Relaxed structures from a DFT study of Ru(chd)(CO)3 adsorbed on Ru(0001) precovered with 7.5 O per nm²

They can include metastable forms and reference structures, such as a clean host or a free molecule. Learned potentials proposed many of the starting structures, and made any amorphous part.

A slab (C9H8O15Ru101), relaxed in rev-vdW-DF2 with the first 50 atoms held:
133
Lattice="13.5531 0 0 -6.7765 11.7373 0 0 0 27.5" pbc="T T F"
Ru 0 1.565 6
Ru 2.711 1.565 6
Ru 5.421 1.565 6
Ru 8.132 1.565 6
Ru 10.842 1.565 6
Ru -1.355 3.912 6
Ru 1.355 3.912 6
Ru 4.066 3.912 6
Ru 6.777 3.912 6
Ru 9.487 3.912 6
Ru -2.711 6.26 6
Ru 0 6.26 6
Ru 2.711 6.26 6
Ru 5.421 6.26 6
Ru 8.132 6.26 6
Ru -4.066 8.607 6
Ru -1.355 8.607 6
Ru 1.355 8.607 6
Ru 4.066 8.607 6
Ru 6.776 8.607 6
Ru -5.421 10.955 6
Ru -2.711 10.955 6
Ru 0 10.955 6
Ru 2.711 10.955 6
Ru 5.421 10.955 6
Ru 1.355 0.782 8.138
Ru 4.066 0.782 8.138
Ru 6.777 0.782 8.138
Ru 9.487 0.782 8.138
Ru 12.198 0.782 8.138
Ru 0 3.13 8.138
Ru 2.711 3.13 8.138
Ru 5.421 3.13 8.138
Ru 8.132 3.13 8.138
Ru 10.843 3.13 8.138
Ru -1.355 5.477 8.138
Ru 1.355 5.477 8.138
Ru 4.066 5.477 8.138
Ru 6.777 5.477 8.138
Ru 9.487 5.477 8.138
Ru -2.711 7.825 8.138
Ru 0 7.825 8.138
Ru 2.711 7.825 8.138
Ru 5.421 7.825 8.138
Ru 8.132 7.825 8.138
Ru -4.066 10.172 8.138
Ru -1.355 10.172 8.138
Ru 1.355 10.172 8.138
Ru 4.066 10.172 8.138
Ru 6.777 10.172 8.138
Ru -0.017 1.572 10.232
Ru 8.147 1.57 10.242
Ru 4.08 3.89 10.245
Ru 9.495 3.919 10.249
Ru -2.705 6.258 10.249
Ru -4.059 8.591 10.243
Ru 1.342 8.616 10.234
Ru 6.802 8.607 10.242
Ru 2.69 10.944 10.23
Ru 10.835 1.524 10.307
Ru 2.71 1.579 10.289
Ru 5.432 1.58 10.258
Ru -1.328 3.922 10.317
Ru 1.366 3.893 10.262
Ru 6.764 3.895 10.265
Ru -0.005 6.269 10.257
Ru 2.702 6.251 10.314
Ru 5.417 6.262 10.284
Ru 8.142 6.284 10.29
Ru -1.36 8.587 10.33
Ru 4.071 8.612 10.309
Ru -5.43 10.941 10.32
Ru -2.71 10.954 10.256
Ru 0.029 10.953 10.28
Ru 5.433 10.963 10.26
Ru 4.001 0.73 12.348
Ru 10.86 3.114 12.337
Ru 6.84 5.482 12.337
Ru -1.317 10.159 12.341
Ru 6.714 0.757 12.38
Ru 12.234 0.792 12.425
Ru 0.008 3.114 12.429
Ru 2.751 3.162 12.432
Ru 8.156 3.158 12.36
Ru -1.362 5.466 12.42
Ru 1.313 5.459 12.414
Ru 9.45 5.456 12.358
Ru -2.713 7.838 12.433
Ru -0.002 7.84 12.438
Ru 8.107 7.838 12.419
Ru 6.733 10.139 12.432
Ru 1.351 10.162 12.407
Ru 4.066 10.225 12.413
Ru -4.038 10.266 12.447
Ru 1.452 0.734 12.467
Ru 9.444 0.839 12.505
Ru 5.425 3.115 12.496
Ru 4.059 5.576 12.454
Ru 2.797 7.776 12.458
Ru 5.345 7.772 12.453
O -2.808 6.172 13.634
O -4.055 8.672 13.64
O 0.034 1.556 13.661
O 1.363 3.906 13.673
O 4.076 3.983 13.679
O -0.023 6.271 13.676
O 6.731 8.544 13.67
O 1.381 8.597 13.654
O 2.688 10.947 13.671
O 5.417 10.974 13.683
O 2.793 0.037 13.819
O 4.071 7.045 13.843
C 6.818 3.806 13.918
C 9.496 2.207 14.057
C 6.398 0.22 14.224
O 6.763 4.944 14.447
O 10.514 2.773 14.49
Ru 7.576 2.016 14.702
O -0.871 11.088 14.878
H 8.419 4.377 16.082
H 1.252 11.385 16.287
H 10.242 0.829 16.398
C 8.31 3.333 16.386
C 8.109 0.719 16.491
C 6.989 2.85 16.617
H 6.102 3.487 16.621
C 6.895 1.43 16.714
H 5.93 0.928 16.787
H 10.41 3.126 16.826
C 9.426 1.19 17.044
C 9.451 2.719 17.165
H 9.581 0.704 18.024
H 9.328 3.029 18.218

A slab (C9H8O15Ru101), relaxed in rev-vdW-DF2 with the first 50 atoms held:
133
Lattice="13.5531 0 0 -6.7765 11.7373 0 0 0 27.5" pbc="T T F"
Ru 0 1.565 6
Ru 2.711 1.565 6
Ru 5.421 1.565 6
Ru 8.132 1.565 6
Ru 10.842 1.565 6
Ru -1.355 3.912 6
Ru 1.355 3.912 6
Ru 4.066 3.912 6
Ru 6.777 3.912 6
Ru 9.487 3.912 6
Ru -2.711 6.26 6
Ru 0 6.26 6
Ru 2.711 6.26 6
Ru 5.421 6.26 6
Ru 8.132 6.26 6
Ru -4.066 8.607 6
Ru -1.355 8.607 6
Ru 1.355 8.607 6
Ru 4.066 8.607 6
Ru 6.776 8.607 6
Ru -5.421 10.955 6
Ru -2.711 10.955 6
Ru 0 10.955 6
Ru 2.711 10.955 6
Ru 5.421 10.955 6
Ru 1.355 0.782 8.138
Ru 4.066 0.782 8.138
Ru 6.777 0.782 8.138
Ru 9.487 0.782 8.138
Ru 12.198 0.782 8.138
Ru 0 3.13 8.138
Ru 2.711 3.13 8.138
Ru 5.421 3.13 8.138
Ru 8.132 3.13 8.138
Ru 10.843 3.13 8.138
Ru -1.355 5.477 8.138
Ru 1.355 5.477 8.138
Ru 4.066 5.477 8.138
Ru 6.777 5.477 8.138
Ru 9.487 5.477 8.138
Ru -2.711 7.825 8.138
Ru 0 7.825 8.138
Ru 2.711 7.825 8.138
Ru 5.421 7.825 8.138
Ru 8.132 7.825 8.138
Ru -4.066 10.172 8.138
Ru -1.355 10.172 8.138
Ru 1.355 10.172 8.138
Ru 4.066 10.172 8.138
Ru 6.777 10.172 8.138
Ru 0.008 1.569 10.246
Ru 2.696 1.554 10.282
Ru 5.439 1.565 10.264
Ru 8.128 1.559 10.261
Ru 10.845 1.571 10.299
Ru -1.349 3.911 10.262
Ru 1.352 3.894 10.263
Ru 4.074 3.923 10.259
Ru 6.773 3.889 10.302
Ru 9.486 3.913 10.259
Ru -2.703 6.259 10.257
Ru -0.013 6.262 10.264
Ru 2.751 6.28 10.304
Ru 5.391 6.276 10.308
Ru 8.149 6.274 10.307
Ru -4.059 8.606 10.261
Ru -1.365 8.592 10.278
Ru 1.373 8.602 10.264
Ru 4.068 8.574 10.305
Ru 6.777 8.605 10.266
Ru -2.72 10.95 10.277
Ru 2.693 10.949 10.284
Ru -5.416 10.958 10.263
Ru 0.015 10.967 10.268
Ru 5.441 10.956 10.287
Ru 2.658 3.096 12.35
Ru 1.296 5.432 12.305
Ru 6.832 5.437 12.343
Ru -0.043 7.802 12.35
Ru 4.069 10.268 12.344
Ru 1.395 0.812 12.435
Ru 4.027 0.76 12.363
Ru 9.561 0.755 12.387
Ru 12.128 0.76 12.381
Ru 0.046 3.12 12.412
Ru 5.415 3.109 12.422
Ru 8.132 3.141 12.424
Ru 10.83 3.124 12.445
Ru -1.318 5.529 12.425
Ru 9.458 5.488 12.433
Ru -2.654 7.846 12.424
Ru 8.142 7.812 12.432
Ru -1.404 10.141 12.354
Ru -3.996 10.214 12.448
Ru 1.34 10.159 12.416
Ru 6.768 10.178 12.428
Ru 6.774 0.785 12.47
Ru 4.067 5.465 12.593
Ru 2.693 7.83 12.617
Ru 5.436 7.824 12.603
O -0.074 1.518 13.622
O 5.33 1.533 13.649
O 8.255 1.535 13.639
O -1.284 3.935 13.622
O -3.998 8.619 13.649
O -0.081 10.889 13.618
O -5.379 11.003 13.649
O 3.972 3.775 13.659
O 9.437 3.941 13.682
O -2.691 6.292 13.658
O 1.184 8.601 13.68
O 6.851 8.65 13.714
C 2.507 6.141 13.998
C 4.043 8.839 14.024
C 5.657 6.114 14.096
O 1.507 5.541 14.44
O 6.682 5.535 14.483
O 4.072 9.994 14.493
Ru 4.09 7.016 14.837
H 3.517 4.623 16.304
H 5.72 8.84 16.334
C 3.998 5.571 16.57
C 5.217 7.901 16.585
H 7.022 6.761 16.692
H 5.952 4.709 16.754
H 2.055 6.619 16.797
C 3.144 6.693 16.784
C 3.807 7.957 16.796
H 3.247 8.894 16.813
C 5.343 5.479 17.247
C 6.066 6.837 17.231
H 5.18 5.128 18.283
H 6.317 7.171 18.255

A slab (C9H8O15Ru101), relaxed in rev-vdW-DF2 with the first 50 atoms held:
133
Lattice="13.5531 0 0 -6.7765 11.7373 0 0 0 27.5" pbc="T T F"
Ru 0 1.565 6
Ru 2.711 1.565 6
Ru 5.421 1.565 6
Ru 8.132 1.565 6
Ru 10.842 1.565 6
Ru -1.355 3.912 6
Ru 1.355 3.912 6
Ru 4.066 3.912 6
Ru 6.777 3.912 6
Ru 9.487 3.912 6
Ru -2.711 6.26 6
Ru 0 6.26 6
Ru 2.711 6.26 6
Ru 5.421 6.26 6
Ru 8.132 6.26 6
Ru -4.066 8.607 6
Ru -1.355 8.607 6
Ru 1.355 8.607 6
Ru 4.066 8.607 6
Ru 6.776 8.607 6
Ru -5.421 10.955 6
Ru -2.711 10.955 6
Ru 0 10.955 6
Ru 2.711 10.955 6
Ru 5.421 10.955 6
Ru 1.355 0.782 8.138
Ru 4.066 0.782 8.138
Ru 6.777 0.782 8.138
Ru 9.487 0.782 8.138
Ru 12.198 0.782 8.138
Ru 0 3.13 8.138
Ru 2.711 3.13 8.138
Ru 5.421 3.13 8.138
Ru 8.132 3.13 8.138
Ru 10.843 3.13 8.138
Ru -1.355 5.477 8.138
Ru 1.355 5.477 8.138
Ru 4.066 5.477 8.138
Ru 6.777 5.477 8.138
Ru 9.487 5.477 8.138
Ru -2.711 7.825 8.138
Ru 0 7.825 8.138
Ru 2.711 7.825 8.138
Ru 5.421 7.825 8.138
Ru 8.132 7.825 8.138
Ru -4.066 10.172 8.138
Ru -1.355 10.172 8.138
Ru 1.355 10.172 8.138
Ru 4.066 10.172 8.138
Ru 6.777 10.172 8.138
Ru 0.012 1.571 10.242
Ru 5.429 1.571 10.249
Ru 4.069 3.923 10.25
Ru -2.722 6.255 10.246
Ru -5.423 10.956 10.248
Ru -2.708 10.953 10.24
Ru 2.712 1.552 10.312
Ru 8.142 1.554 10.257
Ru 10.846 1.558 10.256
Ru -1.357 3.909 10.298
Ru 1.355 3.906 10.261
Ru 6.769 3.885 10.302
Ru 9.489 3.914 10.261
Ru -0.008 6.281 10.284
Ru 2.74 6.281 10.307
Ru 5.386 6.273 10.309
Ru 8.152 6.259 10.276
Ru -4.053 8.609 10.309
Ru -1.35 8.595 10.255
Ru 1.372 8.599 10.26
Ru 4.075 8.564 10.309
Ru 6.769 8.599 10.254
Ru -0.002 10.953 10.305
Ru 2.706 10.966 10.277
Ru 5.451 10.959 10.3
Ru 1.266 5.443 12.339
Ru 6.834 5.431 12.328
Ru 4.096 10.24 12.331
Ru 6.817 0.741 12.425
Ru 9.473 0.718 12.444
Ru 1.383 0.823 12.425
Ru 4.059 0.76 12.415
Ru 12.198 0.782 12.406
Ru 2.684 3.099 12.352
Ru 5.413 3.123 12.408
Ru 8.101 3.13 12.429
Ru 10.853 3.124 12.442
Ru 0.012 3.206 12.373
Ru -1.306 5.431 12.379
Ru 9.466 5.512 12.423
Ru -2.754 7.81 12.437
Ru 0.013 7.844 12.41
Ru 8.19 7.807 12.363
Ru -4.049 10.184 12.419
Ru -1.37 10.187 12.413
Ru 1.343 10.217 12.364
Ru 6.796 10.181 12.413
Ru 4.067 5.463 12.607
Ru 2.696 7.84 12.623
Ru 5.443 7.821 12.595
O 5.447 1.547 13.632
O 0.021 1.688 13.622
O 9.44 3.956 13.642
O -2.635 6.198 13.638
O -1.378 8.591 13.634
O 8.131 1.529 13.683
O 10.854 1.494 13.659
O 3.975 3.766 13.679
O 6.949 8.604 13.67
O 1.272 8.764 13.697
O -5.427 10.992 13.658
O -2.706 10.952 13.693
C 2.5 6.162 14.022
C 4.079 8.849 14.016
C 5.656 6.115 14.083
O 6.679 5.528 14.468
O 1.514 5.559 14.488
O 4.092 10.01 14.47
Ru 4.103 7.033 14.839
H 3.477 4.662 16.324
H 5.796 8.816 16.311
C 3.986 5.597 16.581
C 5.269 7.892 16.572
H 5.922 4.691 16.73
H 7.048 6.71 16.693
H 2.076 6.7 16.818
C 3.166 6.744 16.797
C 3.862 7.989 16.794
H 3.329 8.941 16.813
C 5.337 5.47 17.239
C 6.091 6.811 17.224
H 6.341 7.141 18.249
H 5.181 5.112 18.273

A slab (C9H8O15Ru101), relaxed in rev-vdW-DF2 with the first 50 atoms held:
133
Lattice="13.5531 0 0 -6.7765 11.7373 0 0 0 27.5" pbc="T T F"
Ru 0 1.565 6
Ru 2.711 1.565 6
Ru 5.421 1.565 6
Ru 8.132 1.565 6
Ru 10.842 1.565 6
Ru -1.355 3.912 6
Ru 1.355 3.912 6
Ru 4.066 3.912 6
Ru 6.777 3.912 6
Ru 9.487 3.912 6
Ru -2.711 6.26 6
Ru 0 6.26 6
Ru 2.711 6.26 6
Ru 5.421 6.26 6
Ru 8.132 6.26 6
Ru -4.066 8.607 6
Ru -1.355 8.607 6
Ru 1.355 8.607 6
Ru 4.066 8.607 6
Ru 6.776 8.607 6
Ru -5.421 10.955 6
Ru -2.711 10.955 6
Ru 0 10.955 6
Ru 2.711 10.955 6
Ru 5.421 10.955 6
Ru 1.355 0.782 8.138
Ru 4.066 0.782 8.138
Ru 6.777 0.782 8.138
Ru 9.487 0.782 8.138
Ru 12.198 0.782 8.138
Ru 0 3.13 8.138
Ru 2.711 3.13 8.138
Ru 5.421 3.13 8.138
Ru 8.132 3.13 8.138
Ru 10.843 3.13 8.138
Ru -1.355 5.477 8.138
Ru 1.355 5.477 8.138
Ru 4.066 5.477 8.138
Ru 6.777 5.477 8.138
Ru 9.487 5.477 8.138
Ru -2.711 7.825 8.138
Ru 0 7.825 8.138
Ru 2.711 7.825 8.138
Ru 5.421 7.825 8.138
Ru 8.132 7.825 8.138
Ru -4.066 10.172 8.138
Ru -1.355 10.172 8.138
Ru 1.355 10.172 8.138
Ru 4.066 10.172 8.138
Ru 6.777 10.172 8.138
Ru 0.009 1.567 10.25
Ru 5.428 1.581 10.243
Ru -2.72 6.258 10.248
Ru -5.425 10.954 10.25
Ru -2.704 10.957 10.247
Ru 8.136 1.549 10.271
Ru 2.718 1.554 10.311
Ru 10.855 1.57 10.269
Ru -1.365 3.903 10.276
Ru 1.353 3.898 10.277
Ru 4.072 3.92 10.259
Ru 6.756 3.889 10.271
Ru 9.503 3.91 10.266
Ru -0.013 6.278 10.304
Ru 2.742 6.281 10.311
Ru 5.385 6.274 10.302
Ru 8.148 6.264 10.269
Ru -4.051 8.609 10.306
Ru -1.347 8.595 10.251
Ru 1.371 8.595 10.258
Ru 4.074 8.566 10.304
Ru 6.768 8.597 10.254
Ru 0.001 10.953 10.299
Ru 2.702 10.955 10.265
Ru 5.45 10.956 10.303
Ru 8.104 3.135 12.335
Ru 6.826 5.433 12.314
Ru 1.291 5.45 12.333
Ru 4.094 10.229 12.326
Ru 6.881 0.748 12.395
Ru 9.428 0.716 12.379
Ru 12.209 0.75 12.425
Ru 1.369 0.828 12.43
Ru 4.074 0.756 12.422
Ru 0.056 3.143 12.437
Ru 2.675 3.085 12.366
Ru 5.462 3.109 12.409
Ru -1.339 5.476 12.428
Ru 9.438 5.522 12.429
Ru -2.758 7.807 12.436
Ru -0.004 7.833 12.412
Ru 8.187 7.807 12.359
Ru -4.037 10.178 12.412
Ru -1.371 10.166 12.41
Ru 6.793 10.171 12.409
Ru 1.34 10.271 12.382
Ru 10.821 3.112 12.519
Ru 4.07 5.455 12.595
Ru 2.7 7.83 12.604
Ru 5.439 7.818 12.595
O 10.751 1.4 13.648
O 5.565 1.519 13.62
O -1.374 8.582 13.649
O -5.412 10.979 13.639
O 0.027 1.581 13.683
O 4 3.742 13.658
O 9.313 3.922 13.655
O -1.248 3.958 13.685
O -2.741 6.261 13.678
O 6.95 8.597 13.669
O 1.276 8.777 13.659
O -2.697 10.956 13.692
C 2.492 6.155 14.018
C 4.077 8.841 14.015
C 5.643 6.096 14.073
O 1.502 5.55 14.474
O 6.668 5.512 14.458
O 4.088 10.002 14.47
Ru 4.093 7.021 14.835
H 3.324 4.689 16.32
H 5.893 8.694 16.306
C 3.892 5.59 16.573
C 5.31 7.804 16.567
H 5.779 4.586 16.671
H 7.027 6.533 16.73
H 2.053 6.804 16.819
C 3.144 6.784 16.795
C 3.912 7.987 16.79
H 3.436 8.968 16.813
C 5.24 5.377 17.213
C 6.06 6.677 17.233
H 5.076 4.99 18.236
H 6.292 6.987 18.268

A slab (C9H8O15Ru101), relaxed in rev-vdW-DF2 with the first 50 atoms held:
133
Lattice="13.5531 0 0 -6.7765 11.7373 0 0 0 27.5" pbc="T T F"
Ru 0 1.565 6
Ru 2.711 1.565 6
Ru 5.421 1.565 6
Ru 8.132 1.565 6
Ru 10.842 1.565 6
Ru -1.355 3.912 6
Ru 1.355 3.912 6
Ru 4.066 3.912 6
Ru 6.777 3.912 6
Ru 9.487 3.912 6
Ru -2.711 6.26 6
Ru 0 6.26 6
Ru 2.711 6.26 6
Ru 5.421 6.26 6
Ru 8.132 6.26 6
Ru -4.066 8.607 6
Ru -1.355 8.607 6
Ru 1.355 8.607 6
Ru 4.066 8.607 6
Ru 6.776 8.607 6
Ru -5.421 10.955 6
Ru -2.711 10.955 6
Ru 0 10.955 6
Ru 2.711 10.955 6
Ru 5.421 10.955 6
Ru 1.355 0.782 8.138
Ru 4.066 0.782 8.138
Ru 6.777 0.782 8.138
Ru 9.487 0.782 8.138
Ru 12.198 0.782 8.138
Ru 0 3.13 8.138
Ru 2.711 3.13 8.138
Ru 5.421 3.13 8.138
Ru 8.132 3.13 8.138
Ru 10.843 3.13 8.138
Ru -1.355 5.477 8.138
Ru 1.355 5.477 8.138
Ru 4.066 5.477 8.138
Ru 6.777 5.477 8.138
Ru 9.487 5.477 8.138
Ru -2.711 7.825 8.138
Ru 0 7.825 8.138
Ru 2.711 7.825 8.138
Ru 5.421 7.825 8.138
Ru 8.132 7.825 8.138
Ru -4.066 10.172 8.138
Ru -1.355 10.172 8.138
Ru 1.355 10.172 8.138
Ru 4.066 10.172 8.138
Ru 6.777 10.172 8.138
Ru 9.48 3.905 10.249
Ru 5.416 1.548 10.279
Ru 0.019 1.56 10.295
Ru 2.707 1.574 10.256
Ru 8.149 1.578 10.275
Ru 10.834 1.566 10.285
Ru -1.355 3.904 10.291
Ru 1.373 3.92 10.252
Ru 4.052 3.895 10.298
Ru 6.789 3.907 10.275
Ru 8.126 6.246 10.285
Ru -2.709 6.276 10.298
Ru 0.016 6.26 10.259
Ru 2.696 6.25 10.3
Ru 5.434 6.268 10.257
Ru -4.059 8.6 10.254
Ru -1.343 8.596 10.253
Ru 1.346 8.598 10.303
Ru 4.08 8.614 10.263
Ru 6.767 8.599 10.299
Ru -2.719 10.947 10.314
Ru 5.409 10.948 10.281
Ru -5.42 10.959 10.258
Ru -0.007 10.955 10.286
Ru 2.72 10.954 10.265
Ru 12.191 0.838 12.332
Ru 4.151 0.739 12.401
Ru 6.691 0.733 12.402
Ru 1.324 0.753 12.424
Ru 9.507 0.772 12.43
Ru -0.073 3.068 12.4
Ru 5.389 3.111 12.362
Ru 10.94 3.113 12.402
Ru 2.752 3.158 12.442
Ru 4.018 5.443 12.379
Ru -1.382 5.48 12.374
Ru 6.771 5.514 12.434
Ru 9.526 5.488 12.371
Ru -2.759 7.806 12.42
Ru 0.06 7.837 12.443
Ru 2.661 7.793 12.387
Ru 8.112 7.763 12.383
Ru 1.314 10.143 12.374
Ru -4.101 10.152 12.437
Ru 4.111 10.179 12.444
Ru 6.715 10.169 12.38
Ru -1.346 10.261 12.393
Ru 8.142 3.13 12.473
Ru 1.398 5.495 12.468
Ru 5.463 7.842 12.451
O 2.808 1.525 13.604
O 8.066 1.483 13.62
O 1.274 3.844 13.622
O 6.687 3.907 13.631
O 9.652 3.968 13.638
O -0.063 6.226 13.646
O 5.348 6.237 13.646
O 4.02 8.569 13.628
O -1.344 8.701 13.595
O 2.675 10.907 13.616
O -4.139 8.535 13.663
O -5.54 10.922 13.663
H -2.691 6.025 15.234
H 7.146 5.622 15.422
H 7.027 8.146 15.828
H -2.716 8.275 15.758
C 7.985 6.166 15.86
C 7.916 7.571 16.097
C -3.057 6.176 16.271
H 9.142 4.419 16.362
C 9.143 5.512 16.391
C -3.128 7.681 16.593
C -4.553 8.128 16.843
H -2.33 5.666 16.92
H -4.674 9.161 17.182
H -2.511 7.92 17.472
Ru 7.95 6.509 18.036
C 6.985 4.926 18.543
O 6.437 3.956 18.835
C 6.793 7.688 19.018
C 9.336 6.379 19.343
O 6.123 8.419 19.605
O -3.327 6.314 20.073
